Relaxed crystal structures

Na5ErMo4O16 (I41/a), relaxed in r2SCAN:
{"group": "I4_1/a", "origin": 2, "cell": {"a": 11.34, "c": 11.292}, "sites": [["Na", "4a", 0, 0.25, 0.125], ["Na", "16f", 0.12, 0.0455, 0.8443], ["Er", "4b", 0, 0.25, 0.625], ["Mo", "16f", 0.0928, 0.0678, 0.364], ["O", "16f", 0.0309, 0.3977, 0.2756], ["O", "16f", 0.061, 0.3622, 0.7874], ["O", "16f", 0.0816, 0.4279, 0.5607], ["O", "16f", 0.1803, 0.4655, 0.9791]]}

K5ErMo4O16 (C2/c), relaxed in r2SCAN:
{"group": "C2/c", "cell": {"a": 14.807, "b": 12.137, "c": 10.562, "beta": 114.41}, "sites": [["Er", "4e", 0, 0.116, 0.25], ["K", "4e", 0, 0.607, 0.25], ["K", "8f", 0.2057, 0.1279, 0.0669], ["K", "8f", 0.2166, 0.5996, 0.063], ["Mo", "8f", 0.0904, 0.1363, 0.638], ["Mo", "8f", 0.1041, 0.6332, 0.6557], ["O", "8f", 0.1741, 0.2408, 0.7249], ["O", "8f", 0.1084, 1.0119, 0.7384], ["O", "8f", 0.0987, 0.1036, 0.4766], ["O", "8f", 0.9724, 0.1855, 0.5991], ["O", "8f", 0.1099, 0.7698, 0.7313], ["O", "8f", 0.169, 0.5338, 0.7832], ["O", "8f", 0.1546, 0.6299, 0.5318], ["O", "8f", 0.9793, 0.5961, 0.5771]]}

K5InMo4O16 (C2/c), relaxed in r2SCAN:
{"group": "C2/c", "cell": {"a": 14.624, "b": 12.087, "c": 10.489, "beta": 113.89}, "sites": [["In", "4e", 0, 0.1142, 0.25], ["K", "4e", 0, 0.6078, 0.25], ["K", "8f", 0.2065, 0.129, 0.0698], ["K", "8f", 0.2191, 0.599, 0.0648], ["Mo", "8f", 0.0882, 0.1337, 0.6343], ["Mo", "8f", 0.1034, 0.6346, 0.6588], ["O", "8f", 0.175, 0.2369, 0.7199], ["O", "8f", 0.1062, 0.0085, 0.7352], ["O", "8f", 0.0948, 0.1002, 0.4705], ["O", "8f", 0.9709, 0.1859, 0.5999], ["O", "8f", 0.1074, 0.7723, 0.734], ["O", "8f", 0.1699, 0.5348, 0.7856], ["O", "8f", 0.1549, 0.6326, 0.534], ["O", "8f", 0.9787, 0.5946, 0.5797]]}

K5Mo4SbO16 (C2/c), relaxed in r2SCAN:
{"group": "C2/c", "cell": {"a": 15.225, "b": 12.015, "c": 10.568, "beta": 115.65}, "sites": [["Sb", "4e", 0, 0.1095, 0.25], ["K", "4e", 0, 0.6166, 0.25], ["K", "8f", 0.2044, 0.1212, 0.0524], ["K", "8f", 0.2151, 0.604, 0.0665], ["Mo", "8f", 0.103, 0.141, 0.6385], ["Mo", "8f", 0.094, 0.6377, 0.6503], ["O", "8f", 0.169, 0.2576, 0.7325], ["O", "8f", 0.1443, 0.0175, 0.7374], ["O", "8f", 0.1125, 0.128, 0.473], ["O", "8f", 0.9809, 0.1591, 0.5995], ["O", "8f", 0.0906, 0.7782, 0.7221], ["O", "8f", 0.1597, 0.5438, 0.7854], ["O", "8f", 0.1468, 0.6397, 0.5324], ["O", "8f", 0.9745, 0.5922, 0.5651]]}

K5Mo4SbO16 (P-1), no spin, relaxed in r2SCAN:
{"group": "P-1", "cell": {"a": 9.618, "b": 9.947, "c": 10.392, "alpha": 110.6, "beta": 110.42, "gamma": 76.04}, "sites": [["Sb", "2i", 0.8964, 0.1258, 0.2423], ["K", "2i", 0.4025, 0.6161, 0.2507], ["K", "2i", 0.0964, 0.3197, 0.0536], ["K", "2i", 0.6744, 0.9434, 0.4632], ["K", "2i", 0.5887, 0.8222, 0.0664], ["K", "2i", 0.1835, 0.3821, 0.4423], ["Mo", "2i", 0.9694, 0.2397, 0.6407], ["Mo", "2i", 0.752, 0.0296, 0.8494], ["Mo", "2i", 0.4556, 0.7188, 0.6468], ["Mo", "2i", 0.2475, 0.538, 0.8424], ["O", "2i", 0.9551, 0.4285, 0.7118], ["O", "2i", 0.5881, 0.1097, 0.7458], ["O", "2i", 0.1235, 0.1596, 0.7528], ["O", "2i", 0.8522, 0.8829, 0.7389], ["O", "2i", 0.9938, 0.1776, 0.4582], ["O", "2i", 0.6978, 0.964, -0.0417], ["O", "2i", 0.8109, 0.1814, 0.6348], ["O", "2i", 0.8731, 0.1574, 0.9658], ["O", "2i", 0.3173, 0.855, 0.7268], ["O", "2i", 0.1164, 0.6613, 0.736], ["O", "2i", 0.6113, 0.6663, 0.7779], ["O", "2i", 0.2915, 0.3699, 0.7228], ["O", "2i", 0.52, 0.7874, 0.5464], ["O", "2i", 0.1927, 0.5112, 0.9744], ["O", "2i", 0.3646, 0.5691, 0.5369], ["O", "2i", 0.411, 0.6157, 0.9279]]}

K5Mo4SbO16 (P-1), relaxed in r2SCAN:
{"group": "P-1", "cell": {"a": 9.618, "b": 9.947, "c": 10.392, "alpha": 110.61, "beta": 110.42, "gamma": 76.04}, "sites": [["Sb", "2i", 0.8963, 0.1258, 0.2422], ["K", "2i", 0.4026, 0.6161, 0.2506], ["K", "2i", 0.0964, 0.3196, 0.0536], ["K", "2i", 0.6745, 0.9434, 0.4633], ["K", "2i", 0.5887, 0.822, 0.0663], ["K", "2i", 0.1834, 0.3821, 0.4423], ["Mo", "2i", 0.9695, 0.2398, 0.6407], ["Mo", "2i", 0.752, 0.0295, 0.8495], ["Mo", "2i", 0.4555, 0.7187, 0.6466], ["Mo", "2i", 0.2473, 0.538, 0.8423], ["O", "2i", 0.9554, 0.4285, 0.7117], ["O", "2i", 0.588, 0.1097, 0.7458], ["O", "2i", 0.1235, 0.1597, 0.7528], ["O", "2i", 0.8521, 0.8829, 0.739], ["O", "2i", 0.9939, 0.1773, 0.4582], ["O", "2i", 0.6977, 0.964, 0.9584], ["O", "2i", 0.8109, 0.1817, 0.635], ["O", "2i", 0.873, 0.1574, 0.966], ["O", "2i", 0.3172, 0.8549, 0.7266], ["O", "2i", 0.1165, 0.6612, 0.7358], ["O", "2i", 0.6111, 0.6663, 0.7778], ["O", "2i", 0.2915, 0.3698, 0.7228], ["O", "2i", 0.52, 0.7874, 0.5463], ["O", "2i", 0.1926, 0.5111, 0.9744], ["O", "2i", 0.3645, 0.5691, 0.5367], ["O", "2i", 0.4109, 0.6157, 0.9279]]}

K5Mo4AsO16 (P-1), relaxed in r2SCAN:
{"group": "P-1", "cell": {"a": 9.902, "b": 9.636, "c": 10.526, "alpha": 115.22, "beta": 111.37, "gamma": 77.3}, "sites": [["As", "2i", 0.8693, 0.1515, 0.2703], ["K", "2i", 0.4305, 0.5979, 0.2444], ["K", "2i", 0.1225, 0.2855, 0.058], ["K", "2i", 0.6794, 0.95, 0.4864], ["K", "2i", 0.6018, 0.8267, 0.0785], ["K", "2i", 0.1639, 0.3759, 0.4413], ["Mo", "2i", 0.974, 0.2666, 0.6554], ["Mo", "2i", 0.7419, 0.0686, 0.8752], ["Mo", "2i", 0.4444, 0.7184, 0.6294], ["Mo", "2i", 0.2383, 0.5429, 0.8549], ["O", "2i", 0.9868, 0.4692, 0.7409], ["O", "2i", 0.5853, 0.1207, 0.7508], ["O", "2i", 0.1067, 0.1744, 0.7603], ["O", "2i", 0.8413, 0.9139, 0.7735], ["O", "2i", 0.9896, 0.1892, 0.465], ["O", "2i", 0.6835, 1.0052, 0.979], ["O", "2i", 0.8071, 0.2261, 0.6429], ["O", "2i", 0.8517, 0.2288, 1.0025], ["O", "2i", 0.2986, 0.8622, 0.6976], ["O", "2i", 0.1465, 0.6564, 0.7071], ["O", "2i", 0.5832, 0.6893, 0.7774], ["O", "2i", 0.2675, 0.3688, 0.7113], ["O", "2i", 0.5155, 0.7878, 0.5398], ["O", "2i", 0.2264, 0.4785, 0.9823], ["O", "2i", 0.3627, 0.5484, 0.5108], ["O", "2i", 0.4057, 0.6192, 0.9349]]}

Cs5Mo4AsO16 (P1), relaxed in r2SCAN:
{"group": "P1", "cell": {"a": 8.504, "b": 13.283, "c": 11.282, "alpha": 91.37, "beta": 74.98, "gamma": 69.03}, "sites": [["As", "1a", 0.9654, 0.1282, 0.9634], ["As", "1a", 0.9705, 0.897, 0.9706], ["Cs", "1a", 0.3842, 0.9104, 0.6046], ["Cs", "1a", 0.4075, 0.3986, 0.5868], ["Cs", "1a", 0.34, 0.1784, 0.1252], ["Cs", "1a", 0.382, 0.6519, 0.1169], ["Cs", "1a", 0.6457, 0.0838, 0.4113], ["Cs", "1a", 0.5764, 0.6115, 0.3906], ["Cs", "1a", 0.5801, 0.3639, 0.89], ["Cs", "1a", 0.5872, 0.8422, 0.8946], ["Cs", "1a", 0.0079, 0.2236, 0.5052], ["Cs", "1a", -0.0002, 0.7729, 0.5168], ["Mo", "1a", 0.1995, 0.2232, 0.7861], ["Mo", "1a", 0.2108, 0.6873, 0.795], ["Mo", "1a", 0.8275, 0.3338, 0.2102], ["Mo", "1a", 0.8575, 0.7511, 0.2078], ["Mo", "1a", 0.2579, 0.9408, 0.3019], ["Mo", "1a", 0.7512, 0.0586, 0.7393], ["Mo", "1a", 0.1775, 0.4648, 0.3138], ["Mo", "1a", 0.8411, 0.5414, 0.6069], ["O", "1a", 0.0126, 1.0057, 0.0323], ["O", "1a", 0.1893, 0.1064, 0.8811], ["O", "1a", 0.1962, 0.8167, 0.883], ["O", "1a", -0.0207, 0.2938, 0.7999], ["O", "1a", -0.0088, 0.7076, 0.8235], ["O", "1a", 0.2881, 0.304, 0.8459], ["O", "1a", 0.324, 0.5746, 0.8564], ["O", "1a", 0.3125, 0.1749, 0.6307], ["O", "1a", 0.3063, 0.6777, 0.6363], ["O", "1a", 0.9634, 0.2067, 0.0968], ["O", "1a", 0.9765, 0.8278, 0.1053], ["O", "1a", 0.9725, 0.3819, 0.2546], ["O", "1a", 1.0177, 0.6358, 0.236], ["O", "1a", 0.6869, 0.4324, 0.148], ["O", "1a", 0.7195, 0.7149, 0.1427], ["O", "1a", 0.7051, 0.3009, 0.3412], ["O", "1a", 0.7347, 0.8293, 0.35], ["O", "1a", 1.0276, 0.0078, 0.3549], ["O", "1a", 0.3338, 0.913, 0.1393], ["O", "1a", 0.3484, 0.029, 0.3543], ["O", "1a", 0.3151, 0.8167, 0.368], ["O", "1a", -0.021, 0.9986, 0.7284], ["O", "1a", 0.6319, 0.0896, 0.8982], ["O", "1a", 0.6872, 0.9652, 0.6675], ["O", "1a", 0.7061, 0.1779, 0.6667], ["O", "1a", -0.0617, 0.5372, 0.4382], ["O", "1a", 0.2737, 0.4306, 0.1551], ["O", "1a", 0.2836, 0.5417, 0.3624], ["O", "1a", 0.2522, 0.3427, 0.3737], ["O", "1a", 1.0103, 0.4979, 0.6747], ["O", "1a", 0.7219, 0.4562, 0.6278], ["O", "1a", 0.6994, 0.6766, 0.665]]}

K5Mo4SbO16 (P1), no spin, relaxed in r2SCAN:
{"group": "P1", "cell": {"a": 8.654, "b": 12.471, "c": 11.158, "alpha": 92.34, "beta": 62.69, "gamma": 73.87}, "sites": [["Sb", "1a", 0.8872, 0.1534, 0.9339], ["Sb", "1a", 0.8515, 0.8962, 1.0119], ["K", "1a", 0.417, 0.9042, 0.6193], ["K", "1a", 0.4103, 0.4024, 0.5036], ["K", "1a", 0.3771, 0.1908, 0.1669], ["K", "1a", 0.6762, 0.5898, 0.0336], ["K", "1a", 0.7727, 0.0425, 0.3471], ["K", "1a", 0.4374, 0.6614, 0.4211], ["K", "1a", 0.4328, 0.3766, 0.8732], ["K", "1a", 0.4008, 0.8093, 0.9213], ["K", "1a", -0.0569, 0.2398, 0.4881], ["K", "1a", -0.0524, 0.7305, 0.5892], ["Mo", "1a", 0.2205, 0.2057, 0.6814], ["Mo", "1a", 0.1817, 0.664, 0.8136], ["Mo", "1a", 0.8581, 0.3402, 0.2172], ["Mo", "1a", 0.8847, 0.7346, 0.248], ["Mo", "1a", 0.3793, 0.9264, 0.273], ["Mo", "1a", 0.6896, 0.0459, 0.7591], ["Mo", "1a", 0.1747, 0.4719, 0.3038], ["Mo", "1a", 0.6838, 0.5649, 0.6281], ["O", "1a", -0.1016, 1.0381, 0.0458], ["O", "1a", 0.1585, 0.1058, 0.8041], ["O", "1a", 0.1323, 0.8197, 0.8438], ["O", "1a", 0.0129, 0.2759, 0.6869], ["O", "1a", -0.0301, 0.6561, 0.9363], ["O", "1a", 0.2995, 0.306, 0.7264], ["O", "1a", 0.3472, 0.5941, 0.8591], ["O", "1a", 0.3873, 0.1238, 0.519], ["O", "1a", 0.2148, 0.6082, 0.653], ["O", "1a", 0.9526, 0.2592, 0.0469], ["O", "1a", 0.9649, 0.8321, 0.1289], ["O", "1a", 1.0327, 0.3703, 0.2399], ["O", "1a", 1.052, 0.6012, 0.2137], ["O", "1a", 0.6812, 0.4646, 0.247], ["O", "1a", 0.6999, 0.7155, 0.2393], ["O", "1a", 0.7616, 0.2592, 0.337], ["O", "1a", 0.8056, 0.8097, 0.4115], ["O", "1a", 1.2006, 0.0448, 0.287], ["O", "1a", 0.4251, 0.8156, 0.1464], ["O", "1a", 0.5842, -0.0296, 0.2126], ["O", "1a", 0.312, 0.8833, 0.432], ["O", "1a", -0.1187, 1.0222, 0.7951], ["O", "1a", 0.5067, 0.1532, 0.8956], ["O", "1a", 0.6341, 0.9201, 0.7545], ["O", "1a", 0.7437, 0.0927, 0.6038], ["O", "1a", -0.1084, 0.5506, 0.4708], ["O", "1a", 0.3592, 0.4136, 0.1375], ["O", "1a", 0.2363, 0.5731, 0.3673], ["O", "1a", 0.2077, 0.3605, 0.39], ["O", "1a", 0.7184, 0.6047, 0.7647], ["O", "1a", 0.6452, 0.4342, 0.621], ["O", "1a", 0.5096, 0.6815, 0.628]]}

Cs5Mo4AsO16 (P-1), relaxed in r2SCAN:
{"group": "P-1", "cell": {"a": 10.862, "b": 10.287, "c": 11.279, "alpha": 115.87, "beta": 111.74, "gamma": 79.14}, "sites": [["As", "2i", 0.8492, 0.1823, 0.2772], ["Cs", "2i", 0.4282, 0.5927, 0.2451], ["Cs", "2i", 0.0991, 0.2589, 0.0219], ["Cs", "2i", 0.6981, 0.9634, 0.5037], ["Cs", "2i", 0.6025, 0.8322, 0.0911], ["Cs", "2i", 0.17, 0.3669, 0.4209], ["Mo", "2i", 0.9772, 0.2808, 0.6458], ["Mo", "2i", 0.7475, 0.0886, 0.8988], ["Mo", "2i", 0.4411, 0.7244, 0.6375], ["Mo", "2i", 0.2441, 0.535, 0.8479], ["O", "2i", 0.0139, 0.4669, 0.742], ["O", "2i", 0.6095, 0.1189, 0.7681], ["O", "2i", 0.0958, 0.1724, 0.7163], ["O", "2i", 0.8543, 0.9591, 0.8179], ["O", "2i", 0.9632, 0.2251, 0.4604], ["O", "2i", 0.6921, 0.022, 0.989], ["O", "2i", 0.8264, 0.2567, 0.6515], ["O", "2i", 0.8348, 0.2537, 0.023], ["O", "2i", 0.2996, 0.8412, 0.6944], ["O", "2i", 0.17, 0.6423, 0.7076], ["O", "2i", 0.5738, 0.7116, 0.7783], ["O", "2i", 0.267, 0.3753, 0.7087], ["O", "2i", 0.4962, 0.7982, 0.5533], ["O", "2i", 0.2315, 0.4688, 0.9617], ["O", "2i", 0.3814, 0.5541, 0.5247], ["O", "2i", 0.3994, 0.6089, 0.9295]]}

Rb5Mo4AsO16 (P-1), relaxed in r2SCAN:
{"group": "P-1", "cell": {"a": 10.289, "b": 9.926, "c": 10.843, "alpha": 115.39, "beta": 111.55, "gamma": 77.78}, "sites": [["As", "2i", 0.8611, 0.1619, 0.2715], ["Rb", "2i", 0.4282, 0.5968, 0.245], ["Rb", "2i", 0.1136, 0.2789, 0.0458], ["Rb", "2i", 0.6858, 0.9528, 0.4902], ["Rb", "2i", 0.6031, 0.8286, 0.0839], ["Rb", "2i", 0.167, 0.3712, 0.433], ["Mo", "2i", 0.9746, 0.2705, 0.6492], ["Mo", "2i", 0.7435, 0.0745, 0.8826], ["Mo", "2i", 0.4431, 0.7209, 0.6336], ["Mo", "2i", 0.2411, 0.5415, 0.8531], ["O", "2i", 0.9958, 0.4657, 0.7396], ["O", "2i", 0.5944, 0.1171, 0.7552], ["O", "2i", 0.1029, 0.1714, 0.74], ["O", "2i", 0.8463, 0.9293, 0.79], ["O", "2i", 0.9786, 0.203, 0.4609], ["O", "2i", 0.6865, 0.0117, 0.9819], ["O", "2i", 0.814, 0.236, 0.6428], ["O", "2i", 0.8425, 0.2368, 0.0071], ["O", "2i", 0.299, 0.8537, 0.6979], ["O", "2i", 0.1555, 0.6538, 0.7111], ["O", "2i", 0.5804, 0.6976, 0.7774], ["O", "2i", 0.268, 0.3739, 0.712], ["O", "2i", 0.5073, 0.7914, 0.5459], ["O", "2i", 0.2261, 0.4765, 0.9735], ["O", "2i", 0.3711, 0.5514, 0.5182], ["O", "2i", 0.4039, 0.6142, 0.9343]]}

Cs5Mo4SbO16 (P-1), relaxed in r2SCAN:
{"group": "P-1", "cell": {"a": 10.333, "b": 10.79, "c": 10.867, "alpha": 109.3, "beta": 109.9, "gamma": 74.31}, "sites": [["Sb", "2i", 0.8953, 0.14, 0.2478], ["Cs", "2i", 0.3802, 0.6244, 0.2538], ["Cs", "2i", 0.0833, 0.3164, 0.0275], ["Cs", "2i", 0.6721, 0.9306, 0.4599], ["Cs", "2i", 0.5749, 0.8297, 0.0663], ["Cs", "2i", 0.1859, 0.395, 0.4277], ["Mo", "2i", 0.9666, 0.2198, 0.6265], ["Mo", "2i", 0.7765, 0.0161, 0.853], ["Mo", "2i", 0.4485, 0.7201, 0.6562], ["Mo", "2i", 0.2616, 0.5455, 0.8419], ["O", "2i", 0.9288, 0.3873, 0.7142], ["O", "2i", 0.6232, 0.0853, 0.7463], ["O", "2i", 0.1278, 0.148, 0.7182], ["O", "2i", 0.8782, 0.8788, 0.7532], ["O", "2i", 0.9735, 0.2007, 0.4512], ["O", "2i", 0.7248, -0.0424, 0.9585], ["O", "2i", 0.8401, 0.1398, 0.6218], ["O", "2i", 0.8753, 0.1403, -0.0427], ["O", "2i", 0.3142, 0.835, 0.736], ["O", "2i", 0.1297, 0.6682, 0.7521], ["O", "2i", 0.6029, 0.6755, 0.7773], ["O", "2i", 0.2986, 0.3937, 0.7247], ["O", "2i", 0.4935, 0.7909, 0.5555], ["O", "2i", 0.2003, 0.515, 0.9585], ["O", "2i", 0.3796, 0.5776, 0.5547], ["O", "2i", 0.4143, 0.6091, 0.9273]]}

Cs5Mo4AsO16 (P-1), no spin, relaxed in r2SCAN:
{"group": "P-1", "cell": {"a": 10.49, "b": 10.651, "c": 10.949, "alpha": 109.79, "beta": 109.86, "gamma": 74.8}, "sites": [["As", "2i", 0.8742, 0.1613, 0.2658], ["Cs", "2i", 0.3762, 0.6278, 0.2422], ["Cs", "2i", 0.0782, 0.2991, 0.0237], ["Cs", "2i", 0.6748, 0.9291, 0.4698], ["Cs", "2i", 0.5888, 0.8274, 0.0744], ["Cs", "2i", 0.1803, 0.3871, 0.4212], ["Mo", "2i", 0.9615, 0.2249, 0.6213], ["Mo", "2i", 0.7558, 0.028, 0.8562], ["Mo", "2i", 0.4411, 0.7144, 0.6488], ["Mo", "2i", 0.2637, 0.5453, 0.8408], ["O", "2i", 0.9339, 0.3933, 0.7158], ["O", "2i", 0.6008, 0.0819, 0.7416], ["O", "2i", 0.1177, 0.1438, 0.7043], ["O", "2i", 0.8524, 0.8849, 0.7663], ["O", "2i", 0.9632, 0.2124, 0.4452], ["O", "2i", 0.7126, -0.0177, 0.9763], ["O", "2i", 0.83, 0.1502, 0.6121], ["O", "2i", 0.8447, 0.1661, -0.0606], ["O", "2i", 0.296, 0.8284, 0.7204], ["O", "2i", 0.1403, 0.6699, 0.7466], ["O", "2i", 0.5892, 0.6801, 0.7748], ["O", "2i", 0.3002, 0.3928, 0.7223], ["O", "2i", 0.4854, 0.7849, 0.5498], ["O", "2i", 0.1988, 0.5101, 0.9502], ["O", "2i", 0.3816, 0.5649, 0.5503], ["O", "2i", 0.4153, 0.6074, 0.9299]]}

Cs5Mo4AsO16 (P-1), relaxed in r2SCAN:
{"group": "P-1", "cell": {"a": 10.495, "b": 10.649, "c": 10.947, "alpha": 109.85, "beta": 109.84, "gamma": 74.82}, "sites": [["As", "2i", 0.8742, 0.1613, 0.2659], ["Cs", "2i", 0.3765, 0.6275, 0.2421], ["Cs", "2i", 0.0781, 0.2989, 0.024], ["Cs", "2i", 0.675, 0.9293, 0.4698], ["Cs", "2i", 0.5892, 0.8272, 0.0746], ["Cs", "2i", 0.1803, 0.3869, 0.4214], ["Mo", "2i", 0.9614, 0.2254, 0.6214], ["Mo", "2i", 0.7554, 0.0284, 0.8564], ["Mo", "2i", 0.4408, 0.7146, 0.6485], ["Mo", "2i", 0.2635, 0.5455, 0.841], ["O", "2i", 0.9341, 0.394, 0.7159], ["O", "2i", 0.6006, 0.0821, 0.7417], ["O", "2i", 0.1173, 0.1441, 0.7044], ["O", "2i", 0.8523, 0.8854, 0.7665], ["O", "2i", 0.9634, 0.2124, 0.4452], ["O", "2i", 0.7121, 0.9826, 0.9763], ["O", "2i", 0.8297, 0.151, 0.6122], ["O", "2i", 0.8441, 0.1668, 0.9399], ["O", "2i", 0.2956, 0.8287, 0.72], ["O", "2i", 0.1403, 0.6698, 0.7465], ["O", "2i", 0.5886, 0.6802, 0.7746], ["O", "2i", 0.3003, 0.393, 0.7224], ["O", "2i", 0.4857, 0.7851, 0.5498], ["O", "2i", 0.1986, 0.5099, 0.9502], ["O", "2i", 0.3813, 0.5651, 0.5496], ["O", "2i", 0.4149, 0.6078, 0.9305]]}
